Relaxed structures from a DFT study of gaseous Pd(OH); name: hydroxopalladium

They can include metastable forms and fragments. An ion may have rearranged or come apart. Learned potentials proposed many of the starting structures.

The neutral form of Pd(OH) (1 H, 1 O and 1 Pd atoms, doublet), relaxed in ωB97X-D3(BJ):
3
pbc="F F F"
Pd 0.403 -0.912 1.046
O -0.507 0.152 -0.309
H 0.104 0.76 -0.737

The cation of Pd(OH) (1 H, 1 O and 1 Pd atoms, charge +1, triplet), relaxed in ωB97X-D3(BJ):
3
pbc="F F F"
Pd 0.747 -0.801 0.947
O -0.51 0.041 -0.171
H -0.237 0.76 -0.776

The anion of Pd(OH) (1 H, 1 O and 1 Pd atoms, charge -1, singlet), relaxed in ωB97X-D3(BJ):
3
pbc="F F F"
Pd 0.432 -0.919 1.042
O -0.561 0.178 -0.338
H 0.128 0.742 -0.704
